Relaxed surfaces of In2GaZr4N2 (P3m1)

Miller indices refer to the conventional cell with roughly a = 6.6 Å, c = 17.2 Å. A slab's termination, or an adsorbate's site, needn't be the most stable one. Unless it was free, the lattice is the bulk crystal's, which may come from another functional.

A (0001) slab with NH3 added as an adsorbate (Ga4H3In8N9Zr16), relaxed in r2SCAN with the first 16 atoms held:
40
Lattice="6.5733 0 0 -3.2866 5.6926 0 0 0 29.5929" pbc="T T F"
In 1.64 0.947 6.317
In 4.933 0.947 6.317
In 0 3.795 6.301
In 3.287 3.799 6.317
Zr 0 0 8.826
Zr -1.637 2.85 8.82
Zr 1.637 2.85 8.82
Zr 0 5.685 8.82
N 0 1.907 10.087
N 3.287 1.898 10.053
N -1.635 4.739 10.087
N 1.635 4.739 10.087
Zr 1.658 0.957 11.325
Zr 4.915 0.957 11.325
Zr 3.287 3.778 11.325
Zr 0 3.795 11.393
In 0 0 13.622
Ga 3.287 0.067 13.624
Ga 1.701 2.813 13.624
Ga 4.872 2.813 13.624
Zr 1.654 0.955 15.922
Zr 4.92 0.955 15.922
Zr 0 3.795 15.864
Zr 3.287 3.783 15.922
N 0 1.911 17.158
N 3.287 1.898 17.161
N -1.632 4.737 17.158
N 1.632 4.737 17.158
Zr 0 0 18.392
Zr -1.641 2.847 18.43
Zr 1.641 2.848 18.43
Zr 0 5.69 18.43
Ga 0 3.795 20.588
In 1.676 0.973 20.901
In 4.893 0.965 20.901
In 3.291 3.755 20.901
N 0 3.795 22.679
H -0.054 2.837 23.021
H 0.856 4.228 23.021
H -0.803 4.32 23.021

A (0001) slab with NH3 added as an adsorbate (Ga4H3In8N9Zr16), relaxed in r2SCAN with the first 16 atoms held:
40
Lattice="6.5733 0 0 -3.2866 5.6926 0 0 0 29.5929" pbc="T T F"
In 1.64 0.947 6.317
In 4.933 0.947 6.317
In 0 3.795 6.301
In 3.287 3.799 6.317
Zr 0 0 8.826
Zr -1.637 2.85 8.82
Zr 1.637 2.85 8.82
Zr 0 5.685 8.82
N 0 1.907 10.087
N 3.287 1.898 10.053
N -1.635 4.739 10.087
N 1.635 4.739 10.087
Zr 1.658 0.957 11.325
Zr 4.915 0.957 11.325
Zr 3.287 3.778 11.325
Zr 0 3.795 11.393
In 6.572 0.001 13.624
Ga 3.29 0.072 13.625
Ga 1.703 2.812 13.624
Ga 4.87 2.808 13.625
Zr 1.659 0.953 15.922
Zr 4.925 0.952 15.932
Zr 0.004 3.793 15.855
Zr 3.291 3.78 15.922
N 0.004 1.911 17.162
N 3.29 1.895 17.158
N -1.627 4.734 17.15
N 1.633 4.734 17.162
Zr 1.639 2.849 18.406
Zr -1.634 2.855 18.432
Zr -3.276 5.687 18.412
Zr -0.003 5.68 18.432
Ga -0.028 3.811 20.612
In 4.932 0.948 20.828
In 1.665 0.911 20.94
In 3.33 3.795 20.94
N 4.971 0.925 23.145
H -0.763 1.395 23.471
H 4.147 1.401 23.5
H 1.696 5.656 23.471

A (0001) slab with NH3 added as an adsorbate (Ga4H3In8N9Zr16), relaxed in r2SCAN with the first 20 atoms held:
40
Lattice="6.5733 0 0 -3.2866 5.6926 0 0 0 29.5929" pbc="T T F"
In 1.663 0.96 6.155
In 4.911 0.96 6.155
In 3.287 3.773 6.155
Ga 0 3.795 6.474
Zr 0 0 8.675
Zr -1.633 2.852 8.661
Zr 1.633 2.852 8.661
Zr 0 5.681 8.661
N 0 1.91 9.926
N 3.287 1.898 9.905
N -1.633 4.738 9.926
N 1.633 4.738 9.926
Zr 1.658 0.957 11.169
Zr 4.916 0.957 11.169
Zr 0 3.795 11.237
Zr 3.287 3.779 11.169
In 0 0 13.469
Ga 3.287 0.069 13.468
Ga 1.703 2.812 13.468
Ga 4.871 2.812 13.468
Zr 0 3.796 15.697
Zr 1.654 0.958 15.768
Zr 4.919 0.958 15.768
Zr 3.287 3.785 15.777
N 0 1.911 16.994
N 3.287 1.902 17.017
N -1.635 4.739 16.999
N 1.635 4.739 16.999
Zr 0 5.688 18.238
Zr 0 0.007 18.275
Zr -1.632 2.848 18.274
Zr 1.632 2.848 18.274
In 3.287 3.787 20.696
In 1.626 0.959 20.765
In 4.947 0.959 20.765
In 0 3.785 20.776
N 3.287 3.802 23.031
H 3.287 2.846 23.374
H -2.457 4.283 23.365
H 2.457 4.283 23.365
